Relaxed crystal structures

Y2O3 (P6122), relaxed in r2SCAN:
{"group": "P6_122", "cell": {"a": 7.078, "c": 14.147}, "sites": [["Y", "12c", 0.0104, 0.3438, -0.0024], ["O", "6a", 0.7253, 0, 0], ["O", "12c", 0.3329, 0.3924, -0.0145]]}

Y2O3 (R3), relaxed in r2SCAN:
{"group": "R3", "cell": {"a": 9.825, "c": 9.632}, "sites": [["Y", "9b", 0.1006, 0.4075, 0.005], ["Y", "9b", 0.8769, 0.5877, 0.9392], ["O", "9b", 0.1619, 0.4568, 0.2373], ["O", "9b", 0.8715, 0.5699, 0.7087], ["O", "9b", 0.8045, 0.698, 0.1144]]}

Y2O3 (Fddd), relaxed in r2SCAN:
{"group": "Fddd", "origin": 2, "cell": {"a": 9.558, "b": 6.804, "c": 19.974}, "sites": [["Y", "16g", 0.125, 0.125, 0.0377], ["Y", "16g", 0.125, 0.125, 0.3847], ["O", "16f", 0.125, 0.3371, 0.125], ["O", "32h", 0.106, 0.4024, 0.4495]]}

Y2O3 (P63/mmc), relaxed in r2SCAN:
{"group": "P6_3/mmc", "cell": {"a": 3.702, "c": 12.837}, "sites": [["Y", "2a", 0, 0, 0], ["Y", "2c", "1/3", "2/3", 0.25], ["O", "2b", 0, 0, 0.25], ["O", "4f", "1/3", "2/3", 0.0761]]}

Y2O3 (P42/mcm), relaxed in r2SCAN:
{"group": "P4_2/mcm", "cell": {"a": 5.345, "c": 5.58}, "sites": [["Y", "4i", 0.2177, 0.2177, 0], ["O", "2b", 0, 0, 0.25], ["O", "4e", 0, 0.5, 0.25]]}

Y2O3 (I-42d), relaxed in r2SCAN:
{"group": "I-42d", "cell": {"a": 5.533, "c": 9.929}, "sites": [["Y", "8d", 0.205, 0.25, 0.125], ["O", "4a", 0, 0, 0], ["O", "8c", 0, 0, 0.2809]]}
